Relaxed structures: Ia-3 La2O3(110) on Fm-3m HgF2(110)

1 cell of La2O3(110) on 4 of HgF2(110), with [1-11] along [1-1-1]; the film is strained by −2.2% and −2.2% in the plane and +2.5% along its normal. The learned potential PET-MAD placed the film on the substrate, for up to three pairs of terminations. DFT then relaxed up to 6 Å on each side of the interface, with the rest of the substrate held and the rest of the film rigid, and the same atoms of each slab alone.

The interface (96 F, 48 Hg, 40 La and 60 O atoms), relaxed in r2SCAN+rVV10:
244
Lattice="7.8347 5.54 0 -7.8347 5.54 0 0 0 56" pbc="T T F"
F 0.389 1.44 6.79
F -4.311 4.096 6.798
F -0.393 4.096 6.798
F 3.524 4.096 6.798
F -3.529 6.98 6.79
F 0.389 6.98 6.79
F 4.306 6.98 6.79
F -0.393 9.636 6.798
Hg -1.959 2.766 6.91
Hg 1.958 2.766 6.91
Hg -1.959 8.306 6.91
Hg 1.958 8.306 6.91
Hg -3.922 5.534 8.845
Hg -0.005 5.534 8.845
Hg 3.913 5.534 8.845
Hg -0.005 11.074 8.845
F -1.769 1.333 8.918
F -2.151 4.19 8.924
F 1.766 4.19 8.924
F 5.684 4.19 8.924
F -5.686 6.873 8.918
F -1.769 6.873 8.918
F 2.148 6.873 8.918
F 1.766 9.73 8.924
F 0.07 1.396 10.875
Hg -1.957 2.77 10.879
Hg 1.96 2.77 10.879
F -3.988 4.145 10.877
F -0.071 4.145 10.877
F 3.846 4.145 10.877
F -3.847 6.936 10.875
F 0.07 6.936 10.875
F 3.988 6.936 10.875
Hg -1.957 8.31 10.879
Hg 1.96 8.31 10.879
F -0.071 9.685 10.877
Hg 0 0 12.828
F -1.959 1.385 12.828
F 1.959 1.385 12.828
F -5.876 4.155 12.828
F -1.959 4.155 12.828
F 1.959 4.155 12.828
F 5.876 4.155 12.828
Hg -3.917 5.54 12.828
Hg 0 5.54 12.828
Hg 3.917 5.54 12.828
F -1.959 6.925 12.828
F 1.959 6.925 12.828
F 0 1.385 14.787
Hg -1.959 2.77 14.787
Hg 1.959 2.77 14.787
F -3.917 4.155 14.787
F 0 4.155 14.787
F 3.917 4.155 14.787
F -3.917 6.925 14.787
F 0 6.925 14.787
F 3.917 6.925 14.787
Hg -1.959 8.31 14.787
Hg 1.959 8.31 14.787
F 0 9.695 14.787
Hg 0 0 16.746
F -1.959 1.385 16.746
F 1.959 1.385 16.746
F -5.876 4.155 16.746
F -1.959 4.155 16.746
F 1.959 4.155 16.746
F 5.876 4.155 16.746
Hg -3.917 5.54 16.746
Hg 0 5.54 16.746
Hg 3.917 5.54 16.746
F -1.959 6.925 16.746
F 1.959 6.925 16.746
F 0 1.385 18.704
Hg -1.959 2.77 18.704
Hg 1.959 2.77 18.704
F -3.917 4.155 18.704
F 0 4.155 18.704
F 3.917 4.155 18.704
F -3.917 6.925 18.704
F 0 6.925 18.704
F 3.917 6.925 18.704
Hg -1.959 8.31 18.704
Hg 1.959 8.31 18.704
F 0 9.695 18.704
Hg 0 0 20.663
F -1.959 1.385 20.663
F 1.959 1.385 20.663
F -5.876 4.155 20.663
F -1.959 4.155 20.663
F 1.959 4.155 20.663
F 5.876 4.155 20.663
Hg -3.917 5.54 20.663
Hg 0 5.54 20.663
Hg 3.917 5.54 20.663
F -1.959 6.925 20.663
F 1.959 6.925 20.663
F 0 1.385 22.622
Hg -1.959 2.77 22.622
Hg 1.959 2.77 22.622
F -3.917 4.155 22.622
F 0 4.155 22.622
F 3.917 4.155 22.622
F -3.917 6.925 22.622
F 0 6.925 22.622
F 3.917 6.925 22.622
Hg -1.959 8.31 22.622
Hg 1.959 8.31 22.622
F 0 9.695 22.622
F -5.922 4.229 24.469
F -1.869 4.221 24.534
F 1.937 4.219 24.496
F 5.849 4.222 24.545
F 1.947 1.402 24.558
Hg -3.901 5.585 24.565
Hg 0.006 5.57 24.594
Hg 3.929 5.598 24.59
Hg 7.795 5.556 24.558
F -1.965 7.011 24.627
F 1.97 6.952 24.615
F -1.969 1.463 24.652
F -3.918 4.052 26.209
Hg 2.014 2.824 26.357
F 0.025 9.651 26.429
F 3.821 4.225 26.456
Hg -2.003 8.392 26.512
Hg 1.961 8.473 26.464
F 0.056 1.351 26.609
Hg -1.974 2.974 26.574
F 0.048 4.094 26.599
F 0.006 6.763 26.644
F -3.922 6.884 26.666
F 3.885 6.925 26.724
F 5.86 4.384 28.207
F -5.46 4.684 28.359
Hg 0.038 0.365 28.471
Hg 0.028 5.725 28.542
F 1.816 7.447 28.477
F -1.925 1.898 28.558
F 1.973 2.493 28.551
F -2.453 4.549 28.56
Hg 3.872 5.907 28.573
F -1.766 7.336 28.58
Hg -3.965 6.286 28.953
O 0.148 4.798 30.344
O 3.897 4.842 30.289
O -0.032 10.464 30.251
La 1.855 8.936 30.412
F 0.08 2.019 30.549
La -1.897 8.936 30.454
La -1.902 3.352 30.623
La 2.046 3.385 30.843
O -3.822 7.375 30.757
O 3.853 7.896 30.855
O 0.036 7.805 31.173
O -2.126 4.948 32.417
La 4.115 6.198 32.421
La 0.026 0.398 32.52
O -5.74 4.586 32.485
O 5.796 4.497 32.632
La -0.019 6.008 32.625
O -1.706 2.001 32.655
O 2.094 4.942 32.714
O 1.742 2.03 32.807
La -4.089 6.232 32.915
O 0.017 7.61 34.414
La -2.155 3.428 34.451
O 3.723 7.387 34.482
O -3.763 7.884 34.623
La 1.949 3.483 34.697
La 1.936 9.028 34.673
O -0.149 4.638 34.756
La -1.759 9.085 34.908
O 0.139 10.657 34.861
O -3.959 4.897 34.98
La 0.184 6.265 36.488
O 1.763 1.975 36.586
O -1.855 2.405 36.605
O 2.247 4.92 36.645
La -3.92 6.538 36.738
La 3.913 6.601 36.744
O 5.581 4.917 36.838
O -1.774 7.51 36.891
O 1.841 7.953 36.879
La -0.19 0.717 36.992
La 1.771 3.529 38.542
O -3.89 4.904 38.494
O -0.157 5.098 38.574
O 0.128 10.183 38.724
La -1.964 3.492 38.792
La -1.963 9.03 38.794
O -4.061 7.884 38.866
O 4.065 7.426 39.01
La 2.137 8.999 39.048
O -0.042 2.082 39.091
La -3.737 6.267 40.594
O 2.064 4.578 40.712
O 5.68 5.011 40.694
La -0.015 0.451 40.847
La -0.007 5.922 40.845
O -1.672 7.603 40.75
O 1.659 7.609 40.945
O -2.072 4.573 40.984
O -5.695 5.019 40.995
La 3.724 6.265 41.101
O 0.03 2.083 42.601
La -2.144 8.986 42.649
O -4.074 7.424 42.684
O 4.048 7.887 42.831
La 1.955 3.493 42.9
La 1.955 9.042 42.901
O -0.144 10.182 42.973
O 0.15 5.097 43.116
La -1.781 3.536 43.153
O 3.879 4.903 43.196
La 0.183 0.749 44.697
O -5.581 4.932 44.826
O 1.769 7.498 44.777
O -1.833 7.923 44.789
La 3.928 6.531 44.934
La -3.93 6.601 44.938
O -2.25 4.935 45.022
O -1.774 1.989 45.1
O 1.836 2.454 45.106
La -0.193 6.247 45.155
O 3.985 4.912 46.725
La 1.807 9.059 46.717
O -0.124 10.624 46.75
O 0.1 4.705 46.991
O 3.774 7.831 47.047
La -1.956 9.021 46.979
La -2.008 3.504 47.06
O -3.788 7.404 47.214
La 2.114 3.473 47.319
O -0.015 7.615 47.33
O -1.609 1.91 48.653
La 4.2 6.187 48.72
O -5.653 4.633 48.757
La -0.001 0.35 48.934
O -2.127 5.218 48.867
La 0.005 6.017 48.927
O 1.726 1.969 49.009
O 5.829 4.529 49.065
O 2.084 5.282 49.069
La -4.176 6.239 49.177

The strained slab of Ia-3 La2O3(110) alone (40 La and 60 O atoms), relaxed in r2SCAN+rVV10:
100
Lattice="7.8347 5.54 0 -7.8347 5.54 0 0 0 32" pbc="T T F"
O 3.99 4.833 6.592
La 1.684 9.161 6.644
O -0.104 10.639 6.642
O 0.115 4.36 6.819
La -1.965 3.56 6.897
O 3.748 8.154 6.903
La -1.969 9.078 6.86
La 2.23 3.469 7.069
O -3.688 7.5 7.141
O 0.09 7.766 7.237
La 4.073 6.317 8.424
O -1.699 2.12 8.638
O -2.149 4.99 8.645
O -5.802 4.586 8.684
La -0.009 0.43 8.818
La 0.024 5.968 8.753
O 5.77 4.601 8.939
O 2.167 4.99 8.919
O 1.694 2.077 8.958
La -4.109 6.293 9.081
La -2.156 3.442 10.638
O 3.767 7.41 10.637
O 0.031 7.607 10.57
O -3.77 7.887 10.821
La 1.975 3.516 10.879
O -0.138 4.636 10.924
La 1.953 9.013 10.867
La -1.759 9.078 11.115
O 0.156 10.64 11.088
O -3.933 4.88 11.184
La 0.189 6.268 12.669
O 1.768 1.978 12.768
O -1.851 2.407 12.786
O 2.251 4.923 12.826
La -3.915 6.541 12.919
La 3.918 6.604 12.925
O 5.586 4.919 13.019
O -1.769 7.513 13.072
O 1.846 7.956 13.06
La -0.185 0.719 13.173
La 1.776 3.532 14.723
O -3.885 4.907 14.675
O -0.152 5.101 14.755
O 0.133 10.185 14.906
La -1.959 3.495 14.973
O -4.056 7.887 15.048
La -1.959 9.032 14.976
O 4.07 7.429 15.191
La 2.142 9.002 15.229
O -0.037 2.085 15.272
La -3.732 6.27 16.776
O 2.068 4.581 16.893
O 5.685 5.014 16.875
O -1.668 7.606 16.931
La -0.01 0.454 17.028
La -0.003 5.925 17.026
O 1.663 7.612 17.127
O -2.067 4.576 17.165
O -5.69 5.022 17.177
La 3.729 6.268 17.282
O 0.034 2.085 18.783
La -2.14 8.989 18.831
O -4.069 7.427 18.866
O 4.052 7.89 19.012
La 1.959 3.496 19.081
La 1.96 9.044 19.082
O -0.14 10.185 19.154
La -1.776 3.539 19.334
O 0.154 5.1 19.297
O 3.884 4.906 19.377
La 0.188 0.752 20.878
O -5.576 4.935 21.008
O 1.774 7.501 20.958
O -1.829 7.926 20.971
La 3.933 6.534 21.116
La -3.925 6.603 21.12
O -2.245 4.938 21.204
O -1.77 1.991 21.281
O 1.84 2.457 21.288
La -0.189 6.249 21.336
O 3.99 4.915 22.906
La 1.812 9.062 22.898
O -0.119 10.627 22.931
La -2.003 3.506 23.241
O 0.104 4.707 23.173
O 3.778 7.834 23.229
La -1.952 9.024 23.16
O -3.783 7.407 23.396
La 2.119 3.475 23.501
O -0.01 7.618 23.511
O -1.605 1.912 24.834
O -5.648 4.636 24.938
La 4.205 6.19 24.901
O -2.122 5.221 25.049
La 0.004 0.353 25.116
La 0.01 6.02 25.108
O 1.731 1.972 25.19
O 5.834 4.531 25.246
O 2.089 5.285 25.25
La -4.172 6.242 25.358

The interface (96 F, 48 Hg, 40 La and 60 O atoms), relaxed in r2SCAN+rVV10:
244
Lattice="7.8347 5.54 0 -7.8347 5.54 0 0 0 56" pbc="T T F"
F 0.389 1.44 6.82
F -4.311 4.096 6.828
F -0.393 4.096 6.828
F 3.524 4.096 6.828
F -3.529 6.98 6.82
F 0.389 6.98 6.82
F 4.306 6.98 6.82
F -0.393 9.636 6.828
Hg -1.959 2.766 6.939
Hg 1.958 2.766 6.939
Hg -1.959 8.306 6.939
Hg 1.958 8.306 6.939
F -1.769 1.333 8.947
Hg -3.922 5.534 8.874
Hg -0.005 5.534 8.874
Hg 3.913 5.534 8.874
F -5.686 6.873 8.947
F -1.769 6.873 8.947
F 2.148 6.873 8.947
Hg -0.005 11.074 8.874
F -2.151 4.19 8.953
F 1.766 4.19 8.953
F 5.684 4.19 8.953
F 1.766 9.73 8.953
F 0.07 1.396 10.904
Hg -1.957 2.77 10.908
Hg 1.96 2.77 10.908
F -3.988 4.145 10.906
F -0.071 4.145 10.906
F 3.846 4.145 10.906
F -3.847 6.936 10.904
F 0.07 6.936 10.904
F 3.988 6.936 10.904
Hg -1.957 8.31 10.908
Hg 1.96 8.31 10.908
F -0.071 9.685 10.906
Hg 0 0 12.857
F -1.959 1.385 12.857
F 1.959 1.385 12.857
F -5.876 4.155 12.857
F -1.959 4.155 12.857
F 1.959 4.155 12.857
F 5.876 4.155 12.857
Hg -3.917 5.54 12.857
Hg 0 5.54 12.857
Hg 3.917 5.54 12.857
F -1.959 6.925 12.857
F 1.959 6.925 12.857
F 0 1.385 14.816
Hg -1.959 2.77 14.816
Hg 1.959 2.77 14.816
F -3.917 4.155 14.816
F 0 4.155 14.816
F 3.917 4.155 14.816
F -3.917 6.925 14.816
F 0 6.925 14.816
F 3.917 6.925 14.816
Hg -1.959 8.31 14.816
Hg 1.959 8.31 14.816
F 0 9.695 14.816
Hg 0 0 16.775
F -1.959 1.385 16.775
F 1.959 1.385 16.775
F -5.876 4.155 16.775
F -1.959 4.155 16.775
F 1.959 4.155 16.775
F 5.876 4.155 16.775
Hg -3.917 5.54 16.775
Hg 0 5.54 16.775
Hg 3.917 5.54 16.775
F -1.959 6.925 16.775
F 1.959 6.925 16.775
F 0 1.385 18.734
Hg -1.959 2.77 18.734
Hg 1.959 2.77 18.734
F -3.917 4.155 18.734
F 0 4.155 18.734
F 3.917 4.155 18.734
F -3.917 6.925 18.734
F 0 6.925 18.734
F 3.917 6.925 18.734
Hg -1.959 8.31 18.734
Hg 1.959 8.31 18.734
F 0 9.695 18.734
Hg 0 0 20.692
F -1.959 1.385 20.692
F 1.959 1.385 20.692
F -5.876 4.155 20.692
F -1.959 4.155 20.692
F 1.959 4.155 20.692
F 5.876 4.155 20.692
Hg -3.917 5.54 20.692
Hg 0 5.54 20.692
Hg 3.917 5.54 20.692
F -1.959 6.925 20.692
F 1.959 6.925 20.692
F 0 1.385 22.651
Hg -1.959 2.77 22.651
Hg 1.959 2.77 22.651
F -3.917 4.155 22.651
F 0 4.155 22.651
F 3.917 4.155 22.651
F -3.917 6.925 22.651
F 0 6.925 22.651
F 3.917 6.925 22.651
Hg -1.959 8.31 22.651
Hg 1.959 8.31 22.651
F 0 9.695 22.651
F -1.916 6.838 24.501
F -5.941 6.869 24.522
F 1.963 4.139 24.645
Hg -3.918 5.514 24.625
Hg 0.017 5.526 24.605
Hg 3.909 5.539 24.585
Hg 7.814 5.541 24.615
F 1.931 6.912 24.559
F 5.9 6.878 24.558
F -1.975 9.666 24.649
F 1.968 9.678 24.647
F -1.951 4.096 24.67
F -3.934 7.136 26.228
F 3.914 6.962 26.409
F -0.026 6.969 26.509
Hg -1.963 8.221 26.47
Hg 1.982 8.297 26.494
F 0.013 1.466 26.563
Hg -1.97 2.744 26.56
Hg 1.942 2.694 26.561
F 0.044 4.209 26.668
F 3.845 4.224 26.694
F -0.052 9.806 26.675
F -3.835 4.251 26.76
F 1.945 6.683 28.237
F -5.601 6.642 28.342
F -2.19 6.647 28.269
F 5.81 6.868 28.362
Hg 3.942 5.326 28.508
Hg -0.035 5.376 28.535
F 1.88 9.337 28.543
F -1.934 9.366 28.592
Hg 0.017 10.956 28.575
F -1.797 3.845 28.838
F 1.88 3.771 28.854
Hg -3.908 5.075 28.966
O -0.071 1.035 30.367
O 3.997 6.11 30.439
La 1.953 7.63 30.442
La -1.749 7.849 30.375
O -0.096 6.135 30.546
La 1.999 2.098 30.581
La -2.126 2.308 30.677
O -4.127 3.594 30.741
O -3.752 6.655 30.757
O 0.207 9.042 30.819
O 1.981 3.712 32.294
O -2.206 9.029 32.414
La -0.201 10.606 32.387
O -1.794 3.963 32.495
La -3.912 5.074 32.6
La 3.889 5.15 32.635
O -6.008 6.286 32.653
La 0.187 5.159 32.811
O 5.821 6.57 32.818
O 2.078 6.753 32.775
La 2.147 2.341 34.397
O -4.102 3.577 34.505
O 0.091 9.578 34.54
La -1.952 2.627 34.618
O -3.637 6.532 34.557
O -0.305 6.539 34.731
La -1.983 8.218 34.662
O 0.186 3.612 34.779
O 3.777 4.042 34.804
La 1.744 7.882 34.882
La -4.11 5.153 36.448
O 5.898 6.528 36.4
O -6.038 6.722 36.48
O 2.081 6.267 36.631
La -0.01 5.114 36.701
La -0.011 10.656 36.699
O -2.107 3.968 36.773
O -1.816 9.05 36.916
La 4.09 5.083 36.954
O 1.911 9.246 36.997
La -1.784 2.351 38.501
O -3.818 6.203 38.618
O -0.202 6.635 38.6
O 0.281 3.687 38.656
La 1.946 2.006 38.751
La 1.939 7.615 38.753
O -0.119 0.657 38.89
O 3.612 3.693 38.852
O 4.093 6.643 38.902
La -2.157 7.889 39.007
O 1.983 9.246 40.508
O -2.12 3.508 40.591
La -0.191 5.07 40.556
O -1.834 9.511 40.737
La -3.927 5.117 40.806
La 3.908 5.126 40.807
O 1.809 6.266 40.879
O -5.732 6.721 41.022
O -2.002 6.527 41.102
La 0.173 10.7 41.059
La 2.137 7.889 42.607
O 3.716 3.599 42.705
O 0.098 4.029 42.724
O 4.2 6.544 42.764
La -1.968 2.685 42.863
La -1.966 8.162 42.857
O -0.3 1.001 42.957
O -4.04 4.037 42.998
O 0.18 9.134 43.01
La 1.763 2.341 43.111
O -1.959 6.508 44.589
La 3.715 5.161 44.657
O 1.793 6.72 44.67
La -0.003 5.106 44.897
O -5.75 6.259 44.85
O -2.113 9.52 44.948
La -0.025 10.676 44.89
O -1.818 3.502 45.14
La -3.74 5.073 45.125
O 1.913 3.69 45.196
La -1.786 7.921 46.678
O -0.217 1.07 46.838
O 4.027 6.241 46.812
O 0.255 9.243 46.807
La 1.967 7.618 46.928
La 1.915 2.075 47.008
O -4.18 3.759 47.148
O -0.076 6.213 47.07
O -3.742 6.621 47.122
La -2.101 2.421 47.344
O 1.863 3.829 48.544
O -2.2 9.089 48.625
La -0.275 10.618 48.684
O -1.808 4.26 48.909
La -3.92 5.213 48.883
La 3.93 5.16 48.874
O -5.995 5.98 48.958
La 0.27 5.263 49.123
O 5.81 6.461 49.139
O 2.057 6.737 49.088

The strained slab of Ia-3 La2O3(110) alone (40 La and 60 O atoms), relaxed in r2SCAN+rVV10:
100
Lattice="7.8347 5.54 0 -7.8347 5.54 0 0 0 32" pbc="T T F"
La -1.715 7.884 6.628
O -0.156 1.372 6.733
O 3.943 6.196 6.716
La 1.933 7.518 6.838
O 0.218 9.135 6.785
La 1.937 2.102 6.893
O -3.765 6.849 6.945
O -0.24 6.3 7.032
La -2.265 2.301 7.08
O -4.295 3.529 7.165
O 1.953 3.722 8.483
La -0.188 10.659 8.47
O -2.108 9.043 8.577
La -3.888 5.156 8.741
O -1.837 3.951 8.758
La 3.891 5.125 8.803
O -6.002 6.344 8.812
O 2.065 6.727 9.041
La 0.14 5.165 9.089
O 5.782 6.557 9.071
La 2.147 2.359 10.642
O -4.121 3.638 10.721
O 0.103 9.645 10.703
O -3.64 6.589 10.781
La -1.991 2.65 10.869
La -1.967 8.265 10.873
O 0.171 3.606 11.033
O 3.772 4.049 11.013
O -0.318 6.578 10.98
La 1.745 7.935 11.108
O 5.894 6.556 12.618
La -4.115 5.18 12.666
O -6.043 6.749 12.698
O 2.077 6.294 12.849
La -0.014 5.141 12.919
La -0.015 10.683 12.917
O -2.112 3.996 12.991
O -1.821 9.078 13.134
La 4.086 5.11 13.173
O 1.907 9.274 13.216
La -1.788 2.378 14.719
O -3.822 6.23 14.836
O -0.206 6.663 14.818
O 0.276 3.715 14.875
La 1.941 2.034 14.97
La 1.934 7.642 14.971
O -0.123 0.685 15.108
O 3.607 3.72 15.07
O 4.089 6.67 15.12
La -2.162 7.917 15.225
O 1.978 9.274 16.726
O -2.125 3.535 16.809
La -0.195 5.097 16.774
La -3.931 5.145 17.024
La 3.904 5.153 17.025
O -1.838 9.539 16.956
O 1.805 6.294 17.097
O -5.736 6.748 17.24
O -2.007 6.555 17.32
La 0.168 10.727 17.277
La 2.133 7.917 18.825
O 3.712 3.626 18.924
O 0.093 4.056 18.942
O 4.195 6.571 18.983
La -1.973 2.712 19.082
La -1.971 8.189 19.075
O -0.305 1.028 19.175
O -4.045 4.064 19.216
O 0.175 9.162 19.228
La 1.759 2.368 19.329
O -1.963 6.535 20.807
La 3.71 5.188 20.875
O 1.789 6.748 20.888
La -0.007 5.134 21.115
O -5.754 6.287 21.069
La -0.03 10.704 21.108
O -2.117 9.547 21.166
La -3.745 5.1 21.343
O -1.822 3.53 21.358
O 1.909 3.717 21.414
La -1.791 7.949 22.896
O 4.023 6.268 23.03
O 0.25 9.27 23.026
O -0.222 1.097 23.056
La 1.963 7.645 23.146
La 1.91 2.102 23.227
O -0.081 6.241 23.288
O -3.747 6.648 23.34
O -4.185 3.786 23.367
La -2.105 2.448 23.563
O 1.859 3.857 24.762
O -2.204 9.116 24.843
La -0.279 10.645 24.902
O -1.812 4.288 25.128
La -3.924 5.24 25.101
La 3.925 5.187 25.092
O -5.999 6.007 25.176
La 0.265 5.291 25.342
O 2.052 6.765 25.306
O 5.805 6.488 25.358
